Relaxed structures from a DFT study of these cases:
- an O vacancy near the interface of amorphous Al2O3 on amorphous InGaZnO4
- an O vacancy with added 2 H near the interface of amorphous Al2O3 on amorphous InGaZnO4

They can include metastable forms and reference structures, such as a clean host or a free molecule. Learned potentials proposed many of the starting structures, and made any amorphous part.

A periodic cell (Al52Ga20H2In20O157Zn20, charge +2), relaxed in r2SCAN:
271
Lattice="11 0 0 0 11 0 0 0 25.6374" pbc="T T T"
O 7.599 9.493 0.218
Ga 8.317 3.761 0.319
O 0.292 9.923 0.251
In 2.595 3.951 0.501
Zn 6.986 0.264 0.704
Zn 3.57 0.532 0.67
O 5.713 7.19 0.657
Ga 5.71 5.304 1.086
O 8.989 5.338 1.095
In 3.587 7.51 1.094
In 9.427 9.093 1.063
O 5.875 3.231 1.182
In 10.967 6.149 1.178
O 1.404 7.725 1.152
O 3.857 5.382 1.339
O 3.102 2.197 1.631
O 9.097 2.667 1.615
Zn -0.001 2.9 1.642
O 3.349 9.812 1.595
O 0.423 0.977 1.749
Zn 1.472 9.648 1.858
O 0.942 4.475 2.188
O 5.829 0.282 2.359
O 8.779 10.622 2.454
Ga 5.787 2.116 2.575
O 9.636 7.556 2.551
O 6.398 5.565 2.879
Zn 8.45 5.829 2.943
Ga 10.354 0.321 3.075
O 4.288 7.699 3.108
Ga 2.835 2.023 3.422
Zn 8.823 2.894 3.503
O 0.378 9.74 3.499
In 4.276 9.883 3.486
O 1.018 6.719 3.736
O 7.142 2.09 3.839
O 4.58 2.69 3.886
Zn 4.961 4.703 3.957
Ga 1.33 4.875 3.977
Ga 10.714 8 3.997
In 7.356 10.918 4.129
O 2.915 0.365 4.154
O 9.324 4.561 4.265
Zn 2.84 7.136 4.266
In 6.02 7.324 4.305
O 1.642 3.004 4.37
O 10.09 1.479 4.485
O 6.005 9.391 4.499
O 3.188 5.206 4.583
O 7.921 6.928 5.01
Zn 1.596 10.218 5.008
O 2.933 8.842 5.141
Ga 5.692 2.416 5.492
O 6.125 4.231 5.533
O 8.745 10.048 5.47
Zn 0.095 2.948 5.631
O 10.657 8.145 5.812
O 0.816 4.875 5.898
In 8.208 5.012 5.937
O 6.572 0.896 5.961
O 5.079 6.82 6.16
In 2.772 4.016 6.362
In 9.741 0.541 6.451
O 4.115 2.298 6.588
In 8.639 8.249 6.611
Zn 0.234 6.492 6.713
O 0.801 10.755 6.705
In 3.849 8.265 6.928
O 9.704 2.616 7.037
Zn 2.711 0.892 7.09
O 1.469 2.502 7.172
Zn 5.582 5.354 7.39
O 9.35 6.302 7.383
O 4.123 10.36 7.362
O 1.721 7.608 7.589
In 6.273 10.806 7.671
O 7.374 4.43 7.779
Ga 0.769 9.219 7.767
O 7.024 8.822 7.864
O 8.367 0.427 8.106
O 3.937 4.472 8.061
In 8.026 2.558 8.447
O 10.075 9.033 8.54
Ga 4.33 2.672 8.552
O 6.017 1.863 8.659
In 0.192 3.049 8.737
Zn 8.445 5.55 8.998
O 4.153 8.246 9.039
O 3.258 1.137 9.12
O 5.904 6.025 9.34
O 1.86 9.729 9.264
Ga 3.785 10.134 9.272
Zn 2.222 7.533 9.541
O 10.837 1.202 9.65
O 9.392 3.87 9.601
In 6.256 8.065 9.653
O 5.608 10.354 9.912
In 9.279 10.916 9.9
Zn 1.546 0.5 9.996
O 1.597 3.84 10.051
Ga 10.005 7.933 10.074
O 8.349 7.074 10.249
O 4.454 3.338 10.423
Ga 4.652 5.204 10.396
O 0.454 6.901 10.382
Zn 6.057 1.357 10.552
O 8.039 1.549 10.584
O 3.102 6.327 10.79
Ga 2.79 2.928 11.211
O 9.728 9.399 11.21
O 3.364 9.311 11.548
In 9.114 3.008 11.56
In 1.158 5.267 11.571
O 2.114 1.286 11.662
O 5.872 8.341 11.945
Ga 4.191 7.364 11.99
Zn 5.083 10.231 12.017
O 5.224 5.78 12.13
Zn 8.129 6.468 12.112
O 5.274 1.12 12.259
O 10.902 3.45 12.351
O 8.156 4.639 12.456
O 2.695 4.09 12.637
O 10.256 0.351 13.036
Ga 2.243 9.165 13.004
Ga 0.981 1.117 13.056
Ga 9.914 9.418 13.081
O 8.428 8.039 13.28
O 0.512 8.43 13.393
Zn 4.349 4.606 13.452
O 0.404 5.65 13.536
O 3.272 7.682 13.547
Ga 6.075 1.793 13.735
O 7.928 2.11 13.698
Ga 6.664 8.391 13.703
O 1.869 10.705 13.916
O 5.93 3.627 14.044
O 6.233 10.139 14.049
Al 0.07 3.968 14.099
Al 7.744 4.022 14.068
O 0.766 2.294 14.408
Al 0.629 7.037 14.556
In 9.493 1.254 14.882
O 9.424 3.735 14.911
O 7.488 5.596 15.001
O 9.427 9.937 15.019
H 8.466 9.814 15.071
O 5.79 7.63 15.241
O 5.203 1.281 15.34
O 4.162 5.735 15.261
Al 3.724 7.576 15.336
O 3.636 9.509 15.3
Al 5.151 10.494 15.384
O 2.02 6.848 15.602
O 10.299 7.205 15.691
Al 2.139 10.432 15.671
O 3.116 3.412 15.758
Al 5.848 5.722 15.821
O 0.754 4.289 15.898
Al 2.497 5.096 16.009
Al 8.699 6.478 16.022
Al 1.462 2.54 16.094
H 8.111 0.528 16.25
O 2.305 1.012 16.328
O 0.7 9.586 16.341
Al 4.636 2.728 16.353
O 8.272 8.196 16.445
Al 10.018 8.848 16.445
O 10.595 1.926 16.611
Al 9.783 3.586 16.744
O 5.769 4.098 16.718
O 5.65 9.746 16.892
Al 6.606 8.219 16.983
O 8.934 5.157 17.194
O 8.066 2.831 17.271
O 3.959 7.662 17.294
O 6.641 6.372 17.388
Al 7.262 4.369 17.641
Al 7.918 1.177 17.799
O 2.518 5.243 17.788
O 2.868 10.206 17.755
O 4.361 1.965 17.914
Al 4.285 9.272 17.929
O 1.603 2.632 18.048
Al 1.165 9.617 18.088
Al 2.711 1.104 18.171
Al 2.772 6.867 18.371
O 10.208 9.102 18.374
O 10.355 3.547 18.517
O 6.541 0.525 18.648
Al 10.927 1.807 18.623
O 1.421 7.97 18.587
O 9.36 0.805 18.737
Al 1.212 4.328 18.675
O 0.923 0.223 18.801
O 6.789 8.482 18.758
O 0.16 5.763 18.872
Al 9.493 5.07 19.244
Al 7.245 6.776 19.197
O 7.511 4.776 19.347
O 8.995 6.867 19.336
Al 10.755 7.433 19.286
Al 5.179 1.531 19.471
Al 9.515 10.29 19.62
O 4.605 9.333 19.687
Al 6.429 9.961 19.834
O 3.398 0.927 19.894
O 3.5 6.729 19.966
O 0.491 1.929 20.421
O 1.919 4.259 20.358
O 5.984 6.39 20.389
O 6.046 2.814 20.452
O 8.054 10.16 20.515
Al 1.018 0.21 20.705
Al 6.179 4.626 20.831
Al 4.891 7.763 20.805
O 2.123 9.778 20.829
O 5.619 0.362 20.875
O 9.813 4.732 20.958
O 0.159 7.494 21.001
O 10.514 10.32 21.025
Al 3.808 10.505 20.961
Al 2.989 5.481 21.102
Al 1.322 3.005 21.488
O 6.252 8.788 21.485
O 4.412 4.564 21.651
Al 6.641 1.669 21.836
Al 0.094 5.8 21.849
Al 1.712 8.194 21.792
O 3.639 8.251 22.033
O 1.857 6.294 22.18
Al 7.639 9.625 22.161
O 8.307 2.348 22.255
O 7.227 4.861 22.321
Al 8.911 4.206 22.411
O 1.022 0.484 22.506
O 2.715 2.461 22.504
O 0.464 3.986 22.647
O 3.903 10.951 22.762
Al 4.169 3.364 22.935
Al 10.645 10.245 22.857
O 7.02 0.11 23.013
O 9.113 9.086 22.99
O 5.642 2.402 23.132
O 9.814 5.957 23.104
Al 2.489 0.856 23.307
O 0.812 8.88 23.279
O 5.055 6.447 23.581
Al 6.609 5.77 23.726
Al 4.168 7.912 23.664
Al 9.302 7.473 23.784
Al 5.382 10.838 23.76
Al 8.741 1.733 23.882
O 10.036 0.538 24.173
O 9.343 3.554 24.214
O 7.602 7.184 24.203
Al 0.129 3.942 24.347
O 5.378 9.133 24.264
O 4.086 3.48 24.696
O 2.845 8.042 24.784
O 2.162 0.526 24.961
Al 5.741 2.649 25.034
Al 1.067 8.407 25.027
O 6.716 4.618 25.108
O 5.226 0.819 25.243
O 7.533 1.961 25.185
O 1.021 5.159 25.226
O 10.296 7.674 25.239
Al 6.578 8.234 25.218
O 0.61 2.58 25.353
Al 0.463 0.749 25.511

A periodic cell (Al52Ga20H2In20O157Zn20, charge +2), relaxed in r2SCAN:
271
Lattice="11 0 0 0 11 0 0 0 25.6374" pbc="T T T"
O 7.574 9.471 0.224
O 0.277 9.902 0.238
Ga 8.279 3.747 0.319
In 2.579 3.925 0.488
O 5.654 7.157 0.574
Zn 6.953 0.247 0.687
Zn 3.561 0.519 0.675
Ga 5.69 5.288 1.058
O 8.95 5.327 1.081
In 3.559 7.493 1.099
O 1.383 7.707 1.147
In 9.41 9.079 1.067
O 5.89 3.227 1.151
In 10.944 6.124 1.183
O 3.837 5.359 1.323
O 3.108 2.184 1.639
O 9.084 2.655 1.602
Zn 10.989 2.879 1.642
O 3.334 9.808 1.61
O 0.418 0.956 1.742
Zn 1.458 9.635 1.849
O 0.926 4.46 2.188
O 5.818 0.289 2.341
O 9.64 7.534 2.543
O 8.79 10.604 2.462
Ga 5.784 2.121 2.553
O 6.391 5.578 2.84
Zn 8.435 5.81 2.944
Ga 10.365 0.304 3.09
O 4.307 7.701 3.093
Ga 2.853 2.025 3.44
Zn 8.854 2.883 3.505
O 0.39 9.725 3.501
In 4.266 9.888 3.499
O 1.045 6.709 3.715
O 7.148 2.104 3.808
O 4.601 2.705 3.878
Zn 4.982 4.717 3.945
Ga 1.332 4.869 3.982
Ga 10.73 7.974 3.982
In 7.381 10.934 4.13
O 2.92 0.379 4.214
O 9.355 4.561 4.25
Zn 2.866 7.122 4.261
In 6.038 7.339 4.299
O 1.639 3.009 4.358
O 10.096 1.471 4.489
O 6.021 9.411 4.478
O 3.207 5.198 4.574
O 7.933 6.911 5
Zn 1.578 10.193 5.039
O 2.938 8.836 5.124
Ga 5.772 2.458 5.465
O 6.19 4.275 5.507
O 8.762 10.072 5.488
Zn 0.148 2.931 5.653
O 10.662 8.128 5.788
O 0.855 4.905 5.925
O 6.688 0.965 5.968
In 8.293 5.006 5.96
O 5.069 6.837 6.132
In 2.82 4.068 6.39
In 9.758 0.551 6.503
O 4.208 2.363 6.576
In 8.666 8.247 6.574
O 0.804 10.752 6.731
Zn 0.288 6.536 6.757
In 3.847 8.281 6.918
Zn 2.805 0.948 7.011
O 9.759 2.638 7.044
O 1.543 2.521 7.159
Zn 5.658 5.372 7.329
O 4.212 10.402 7.268
O 9.381 6.331 7.404
O 1.732 7.683 7.645
In 6.393 10.862 7.659
O 7.434 4.419 7.789
O 7.046 8.86 7.78
Ga 0.791 9.295 7.894
O 4.024 4.514 8.066
O 8.466 0.426 8.208
In 8.111 2.566 8.515
Ga 4.444 2.711 8.542
O 6.092 1.845 8.694
In 0.274 3.1 8.745
O 10.129 9.086 8.705
Zn 8.493 5.563 9.032
O 4.196 8.32 9.017
O 3.357 1.181 9.059
Ga 3.871 10.23 9.139
O 5.971 6.101 9.247
O 1.973 9.815 9.295
O 10.953 1.22 9.607
O 9.475 3.884 9.621
Zn 2.262 7.668 9.639
In 6.3 8.13 9.563
O 5.627 10.349 9.943
Zn 1.675 0.592 10.021
O 1.702 3.943 9.999
In 9.398 10.991 10.095
Ga 9.977 7.946 10.207
Ga 4.711 5.294 10.298
O 8.292 7.103 10.287
O 4.585 3.415 10.404
O 0.501 6.993 10.457
Zn 6.141 1.358 10.619
O 8.084 1.601 10.607
O 3.224 6.389 10.763
Ga 2.892 3.059 11.158
O 9.68 9.39 11.393
In 9.296 2.959 11.617
In 1.248 5.375 11.615
O 2.314 1.394 11.65
O 3.238 9.233 11.719
O 5.467 5.961 12.016
Zn 4.816 10.319 11.973
Zn 7.556 6.308 12.053
Ga 4.2 7.461 12.05
O 5.372 1.065 12.347
O 0.072 3.653 12.281
O 5.744 8.61 12.319
O 8.155 4.529 12.427
O 10.198 1.034 12.586
O 2.84 4.219 12.569
Ga 1.019 1.276 12.914
Ga 9.739 9.008 13.209
O 8.247 7.823 13.346
Ga 2.249 9.094 13.293
Zn 4.434 4.774 13.395
O 3.145 7.329 13.523
O 0.475 8.345 13.491
O 0.555 5.655 13.641
Ga 6.031 1.854 13.832
O 7.865 2.095 13.939
Ga 6.625 8.496 13.944
O 1.569 10.772 13.855
O 5.911 3.699 13.983
Al 0.104 4.017 14.065
Al 7.763 4.001 14.07
O 0.813 2.369 14.376
In 9.659 1.247 14.654
Al 0.625 7.015 14.671
O 6.78 10.251 14.705
H 7.778 10.289 14.713
O 9.474 3.821 14.823
O 9.41 10.067 14.75
O 7.433 5.553 15.042
O 3.131 9.228 15.092
O 4.108 5.671 15.3
Al 3.595 7.49 15.334
O 5.68 7.608 15.314
O 5.357 1.439 15.535
Al 1.969 10.444 15.592
O 10.195 7.289 15.65
O 3.043 3.377 15.784
Al 5.789 5.692 15.833
O 1.944 6.761 15.775
O 0.673 4.241 16.028
Al 8.631 6.52 16.012
Al 1.412 2.495 16.103
Al 2.447 5.038 16.067
Al 9.845 8.992 16.235
O 2.243 0.971 16.328
O 0.518 9.672 16.346
Al 6.198 0.129 16.354
H 7.984 0.351 16.427
O 8.15 8.262 16.394
O 10.508 1.873 16.543
Al 4.559 2.793 16.45
Al 9.851 3.642 16.65
O 5.721 4.109 16.779
Al 6.481 8.167 16.988
O 5.479 9.677 16.96
O 8.117 2.91 17.108
O 8.968 5.206 17.174
O 3.907 7.589 17.332
O 6.65 6.341 17.381
Al 7.287 4.405 17.567
Al 8.03 1.349 17.797
O 2.51 5.157 17.849
O 2.744 10.153 17.761
O 4.18 2.015 17.97
Al 4.127 9.201 17.95
O 6.417 0.801 18.147
O 1.518 2.565 18.068
Al 1.018 9.585 18.06
Al 2.618 1.03 18.174
Al 2.68 6.813 18.375
O 10.133 9.102 18.421
O 10.308 3.519 18.497
O 1.346 7.943 18.566
Al 10.891 1.8 18.664
Al 1.16 4.279 18.678
O 0.832 0.192 18.827
O 9.299 0.85 18.845
O 6.729 8.409 18.761
O 0.139 5.735 18.904
Al 9.466 5.04 19.224
Al 7.21 6.709 19.182
O 7.494 4.722 19.306
O 8.948 6.827 19.347
Al 10.687 7.42 19.268
Al 5.119 1.504 19.405
Al 9.459 10.263 19.634
O 4.524 9.212 19.717
O 3.373 0.798 19.896
O 3.412 6.68 19.995
Al 6.336 9.687 19.966
O 6.011 2.764 20.413
O 1.859 4.196 20.366
O 5.926 6.318 20.351
O 0.431 1.897 20.455
O 7.989 10.021 20.478
O 5.753 0.306 20.642
Al 0.928 0.173 20.716
Al 6.141 4.565 20.791
O 1.98 9.7 20.805
O 9.77 4.689 20.947
Al 4.798 7.626 20.855
Al 3.657 10.341 20.939
O 0.08 7.461 21
Al 2.92 5.408 21.103
O 10.403 10.346 21.078
Al 1.272 2.964 21.509
O 6.202 8.683 21.524
O 4.367 4.504 21.624
Al 6.638 1.61 21.769
Al 0.034 5.765 21.825
Al 1.62 8.138 21.787
O 3.562 8.291 22.027
O 8.284 2.314 22.244
O 1.8 6.257 22.172
Al 7.62 9.559 22.168
O 7.182 4.822 22.288
Al 8.871 4.179 22.4
O 1.01 0.425 22.515
O 2.676 2.424 22.505
O 0.42 3.959 22.652
O 3.908 10.936 22.676
O 6.966 0.057 22.939
Al 4.147 3.304 22.904
Al 10.605 10.219 22.884
O 9.078 9.054 23.02
O 5.61 2.321 23.081
O 9.763 5.92 23.096
Al 2.483 0.815 23.286
O 0.76 8.836 23.285
O 5.028 6.476 23.414
Al 4.131 7.924 23.649
Al 6.56 5.763 23.672
Al 5.355 10.839 23.727
Al 9.273 7.434 23.795
Al 8.74 1.735 23.878
O 10.017 0.524 24.177
O 9.316 3.531 24.214
O 7.558 7.167 24.177
O 5.348 9.135 24.249
Al 0.102 3.926 24.351
O 4.08 3.458 24.665
O 2.822 8.023 24.781
O 2.166 0.498 24.947
Al 5.73 2.632 24.999
Al 1.039 8.375 25.028
O 6.675 4.605 25.054
O 5.199 0.805 25.217
O 7.507 1.932 25.159
O 0.998 5.143 25.224
O 10.264 7.644 25.248
Al 6.552 8.23 25.197
O 0.609 2.561 25.346
Al 0.462 0.729 25.506

A periodic cell (Al52Ga20H2In20O157Zn20, charge +2), relaxed in r2SCAN:
271
Lattice="11 0 0 0 11 0 0 0 25.6374" pbc="T T T"
O 7.598 9.488 0.216
O 0.294 9.913 0.236
Ga 8.32 3.762 0.316
In 2.594 3.944 0.501
O 5.703 7.182 0.636
Zn 6.996 0.265 0.714
Zn 3.579 0.533 0.678
Ga 5.707 5.3 1.078
O 8.979 5.342 1.095
In 3.584 7.509 1.098
O 1.402 7.719 1.15
In 9.427 9.088 1.057
O 5.875 3.238 1.175
In 10.963 6.141 1.176
O 3.853 5.379 1.335
O 3.106 2.194 1.65
O 9.102 2.673 1.615
Zn 0.006 2.895 1.642
O 3.337 9.823 1.617
O 0.418 0.968 1.742
Zn 1.459 9.643 1.856
O 0.944 4.477 2.186
O 5.822 0.294 2.362
O 8.769 10.627 2.439
O 9.629 7.557 2.548
Ga 5.775 2.128 2.572
O 6.39 5.571 2.871
Zn 8.442 5.826 2.947
Ga 10.344 0.321 3.071
O 4.277 7.701 3.109
Ga 2.832 2.028 3.444
Zn 8.833 2.898 3.505
O 0.369 9.74 3.502
In 4.245 9.887 3.514
O 1.004 6.715 3.741
O 7.137 2.113 3.832
O 4.58 2.703 3.895
Zn 4.957 4.714 3.958
Ga 1.315 4.872 3.988
Ga 10.7 7.999 3.999
In 7.341 10.928 4.116
O 2.9 0.382 4.216
O 9.338 4.568 4.264
Zn 2.829 7.129 4.26
In 6.013 7.328 4.302
O 1.614 3.008 4.363
O 10.079 1.477 4.48
O 5.992 9.396 4.492
O 3.182 5.203 4.592
O 7.908 6.911 5.014
Zn 1.556 10.215 5.042
O 2.9 8.839 5.134
Ga 5.722 2.447 5.488
O 6.146 4.264 5.535
O 8.72 10.048 5.46
Zn 0.117 2.936 5.659
O 10.625 8.145 5.813
O 0.827 4.894 5.926
O 6.588 0.917 5.953
In 8.249 5 5.959
O 5.054 6.838 6.15
In 9.708 0.549 6.446
In 2.781 4.069 6.407
O 4.148 2.368 6.597
In 8.612 8.242 6.59
Zn 0.238 6.518 6.736
O 0.745 10.747 6.73
In 3.822 8.282 6.921
Zn 2.751 0.934 7.045
O 9.725 2.62 7.046
O 1.497 2.512 7.176
O 4.131 10.396 7.302
Zn 5.633 5.375 7.355
O 9.355 6.318 7.403
O 1.683 7.654 7.629
In 6.307 10.841 7.67
O 7.412 4.418 7.797
O 7.022 8.85 7.842
Ga 0.729 9.26 7.853
O 8.405 0.419 8.135
O 3.98 4.523 8.102
In 8.073 2.551 8.512
Ga 4.377 2.692 8.554
O 6.052 1.871 8.659
O 10.072 9.047 8.709
In 0.221 3.044 8.766
Zn 8.51 5.518 9.028
O 4.138 8.299 9.02
O 3.278 1.168 9.09
Ga 3.796 10.202 9.195
O 5.919 6.082 9.285
O 1.88 9.785 9.282
Zn 2.205 7.616 9.585
In 6.244 8.117 9.627
O 10.854 1.212 9.727
O 9.428 3.821 9.654
O 5.582 10.394 9.892
Zn 1.589 0.544 10.041
O 1.651 3.888 10.019
In 9.319 10.877 9.96
Ga 4.609 5.242 10.239
Ga 9.942 7.898 10.227
O 8.29 7.023 10.301
O 4.505 3.38 10.402
O 0.472 6.96 10.477
Zn 6.086 1.353 10.566
O 8.046 1.478 10.603
O 3.147 6.362 10.759
Ga 2.84 2.985 11.191
O 9.699 9.381 11.384
In 1.151 5.292 11.603
O 3.277 9.289 11.596
O 2.181 1.351 11.677
In 9.258 2.791 11.659
Zn 7.468 6.132 11.936
O 5.81 8.411 11.857
O 5.376 5.858 12.036
Ga 4.168 7.419 11.951
Zn 4.944 10.302 12.024
O 5.193 1.198 12.23
O 10.993 3.595 12.306
O 8.094 4.4 12.404
O 2.788 4.203 12.562
O 10.127 0.971 12.857
Ga 0.943 1.263 13.004
Ga 2.129 9.098 13.022
Ga 9.718 9.008 13.201
O 8.243 7.815 13.306
Zn 4.406 4.688 13.376
O 3.239 7.619 13.536
O 0.459 8.29 13.465
Ga 6.555 8.42 13.62
Ga 5.952 1.837 13.742
O 0.525 5.62 13.669
O 1.641 10.69 13.832
O 7.773 2.045 13.906
O 6.022 10.139 13.952
O 5.872 3.68 14.095
Al 7.76 3.93 14.07
Al 0.109 3.954 14.087
O 1.033 2.445 14.363
Al 0.595 6.983 14.702
O 9.47 3.689 14.844
O 9.518 9.887 14.848
In 9.382 1.079 14.867
O 7.488 5.535 14.956
O 5.729 7.638 15.193
O 3.521 9.514 15.245
O 5.109 1.295 15.337
O 4.151 5.731 15.269
Al 3.708 7.567 15.318
Al 5.026 10.518 15.343
H 8.223 8.976 15.457
Al 2.05 10.48 15.547
O 2.018 6.857 15.711
O 3.12 3.425 15.827
Al 5.859 5.646 15.755
O 10.186 7.236 15.781
O 0.714 4.266 16.042
Al 2.504 5.086 16.047
Al 1.493 2.517 16.095
Al 8.575 6.437 16.081
H 8.171 0.286 16.337
O 2.339 0.981 16.319
O 8.134 8.417 16.275
Al 4.632 2.735 16.383
Al 10.085 8.969 16.377
O 0.753 9.59 16.351
O 10.63 1.847 16.52
Al 9.891 3.544 16.658
O 5.781 4.109 16.769
O 5.572 9.79 16.839
Al 6.441 8.234 16.913
O 8.94 5.055 17.148
O 8.082 2.702 17.191
O 6.827 6.448 17.224
O 4.043 7.673 17.313
Al 7.326 4.209 17.618
Al 7.934 1.077 17.787
O 2.571 5.229 17.823
O 2.897 10.221 17.839
O 4.38 1.957 17.936
Al 4.298 9.296 17.971
O 1.612 2.586 18.056
Al 1.219 9.614 18.091
Al 2.736 1.084 18.184
O 10.202 9.096 18.318
Al 2.812 6.866 18.363
O 10.355 3.494 18.483
Al 10.934 1.776 18.626
Al 1.224 4.301 18.637
O 1.442 7.952 18.555
O 6.54 0.478 18.652
O 6.752 8.475 18.68
O 0.91 0.196 18.816
O 9.371 0.786 18.754
O 0.164 5.732 18.813
Al 7.253 6.767 19.116
Al 9.505 5.036 19.178
O 9.002 6.852 19.205
Al 10.77 7.407 19.212
O 7.508 4.756 19.283
Al 5.195 1.509 19.486
Al 9.545 10.262 19.611
O 4.627 9.322 19.718
Al 6.442 9.939 19.831
O 3.414 0.922 19.921
O 3.508 6.733 19.973
O 1.904 4.252 20.343
O 5.997 6.378 20.317
O 0.492 1.91 20.427
O 6.069 2.802 20.443
O 8.076 10.094 20.491
Al 1.022 0.196 20.712
Al 6.187 4.618 20.799
Al 4.906 7.74 20.817
O 2.126 9.762 20.82
O 5.648 0.348 20.888
O 9.796 4.747 20.91
O 0.156 7.481 20.939
O 10.52 10.303 21.032
Al 3.812 10.486 20.977
Al 2.983 5.468 21.082
Al 1.315 3.001 21.479
O 6.279 8.75 21.483
O 4.415 4.554 21.625
Al 6.657 1.665 21.837
Al 0.081 5.802 21.804
Al 1.709 8.181 21.77
O 3.644 8.255 22.031
O 1.845 6.286 22.154
Al 7.653 9.611 22.155
O 8.32 2.349 22.252
O 7.233 4.862 22.292
Al 8.926 4.21 22.389
O 1.036 0.461 22.513
O 2.705 2.47 22.51
O 0.424 3.975 22.623
O 3.912 10.955 22.767
Al 4.173 3.364 22.925
Al 10.652 10.232 22.861
O 7.037 0.1 23.01
O 9.12 9.079 22.996
O 5.646 2.4 23.125
O 9.808 5.959 23.067
Al 2.496 0.861 23.313
O 0.809 8.851 23.265
O 5.064 6.448 23.535
Al 6.614 5.763 23.705
Al 4.172 7.91 23.66
Al 9.305 7.464 23.779
Al 5.395 10.839 23.761
Al 8.752 1.738 23.882
O 10.044 0.538 24.171
O 9.344 3.561 24.214
O 7.606 7.174 24.199
Al 0.132 3.938 24.337
O 5.384 9.13 24.257
O 4.088 3.479 24.689
O 2.852 8.035 24.784
O 2.172 0.528 24.967
Al 5.748 2.653 25.027
Al 1.069 8.391 25.02
O 6.712 4.61 25.089
O 5.234 0.82 25.243
O 7.539 1.961 25.183
O 1.021 5.156 25.215
O 10.297 7.66 25.235
Al 6.582 8.229 25.211
O 0.618 2.579 25.347
Al 0.468 0.744 25.507
